Relaxed crystal structures

Be2PI (I-42d), relaxed in r2SCAN:
{"group": "I-42d", "cell": {"a": 5.447, "c": 10.686}, "sites": [["Be", "8d", 0.3315, 0.25, 0.125], ["I", "4a", 0, 0, 0], ["P", "4b", 0, 0, 0.5]]}

Be2SbI (I-42d), relaxed in r2SCAN:
{"group": "I-42d", "cell": {"a": 5.77, "c": 11.611}, "sites": [["Be", "8d", 0.2874, 0.25, 0.125], ["I", "4a", 0, 0, 0], ["Sb", "4b", 0, 0, 0.5]]}

Be2PCl (I-42d), relaxed in r2SCAN:
{"group": "I-42d", "cell": {"a": 5.026, "c": 10.198}, "sites": [["Be", "8d", 0.289, 0.25, 0.125], ["Cl", "4a", 0, 0, 0], ["P", "4b", 0, 0, 0.5]]}

CdBeTe2 (I-42d), relaxed in r2SCAN:
{"group": "I-42d", "cell": {"a": 6.169, "c": 11.849}, "sites": [["Be", "4a", 0, 0, 0], ["Cd", "4b", 0, 0, 0.5], ["Te", "8d", 0.1997, 0.25, 0.125]]}

MgCdTe2 (I-42d), relaxed in r2SCAN:
{"group": "I-42d", "cell": {"a": 6.506, "c": 13.04}, "sites": [["Mg", "4a", 0, 0, 0], ["Cd", "4b", 0, 0, 0.5], ["Te", "8d", 0.2439, 0.25, 0.125]]}

BaBeTe2 (I-42d), relaxed in r2SCAN:
{"group": "I-42d", "cell": {"a": 7.716, "c": 8.463}, "sites": [["Be", "4a", 0, 0, 0], ["Ba", "4b", 0, 0, 0.5], ["Te", "8d", 0.1488, 0.25, 0.125]]}

BaBeSe2 (I-42d), relaxed in r2SCANh:
{"group": "I-42d", "cell": {"a": 7.108, "c": 7.963}, "sites": [["Be", "4a", 0, 0, 0], ["Ba", "4b", 0, 0, 0.5], ["Se", "8d", 0.1414, 0.25, 0.125]]}

BeSiP2 (I-42d), relaxed in r2SCAN:
{"group": "I-42d", "cell": {"a": 5.117, "c": 10.201}, "sites": [["Be", "4a", 0, 0, 0], ["Si", "4b", 0, 0, 0.5], ["P", "8d", 0.2367, 0.25, 0.125]]}
